Relaxed structures: F-43m AlAs(110) on Pnma CaSnO3(001)

2 cells of AlAs(110) on 1 of CaSnO3(001), with [001] along [100]; the film is strained by +0.3% and −1.6% in the plane and +0.2% along its normal. The learned potential PET-MAD placed the film on the substrate, for up to three pairs of terminations. DFT then relaxed up to 6 Å on each side of the interface, with the rest of the substrate held and the rest of the film rigid, and the same atoms of each slab alone.

The strained slab of F-43m AlAs(110) alone (18 Al and 18 As atoms), relaxed in r2SCAN+rVV10:
36
Lattice="5.6828 0 0 0 7.8854 0 0 0 30.24" pbc="T T F"
As 1.27 3.941 6.858
As 1.27 7.884 6.858
Al 0.087 1.97 7.552
Al 0.087 5.912 7.553
Al 2.483 3.94 8.999
Al 2.483 7.883 8.999
As 3.927 1.969 9.112
As 3.927 5.912 9.112
Al 5.355 1.967 11.122
As 1.122 3.939 11.077
Al 5.355 5.91 11.122
As 1.122 7.881 11.077
As 3.937 1.966 13.11
Al 2.502 3.936 13.11
As 3.937 5.908 13.11
Al 2.502 7.879 13.11
Al 5.343 1.965 15.118
As 1.096 3.937 15.118
Al 5.343 5.908 15.118
As 1.096 7.88 15.118
As 3.937 1.966 17.127
Al 2.502 3.936 17.127
As 3.937 5.908 17.127
Al 2.502 7.879 17.127
Al 5.361 1.967 19.111
Al 5.361 5.91 19.111
As 1.125 3.938 19.155
As 1.125 7.881 19.155
As 3.931 1.962 21.114
As 3.931 5.905 21.114
Al 2.488 3.934 21.236
Al 2.488 7.876 21.236
Al 0.099 1.965 22.67
Al 0.099 5.908 22.67
As 1.27 3.934 23.366
As 1.27 7.877 23.366
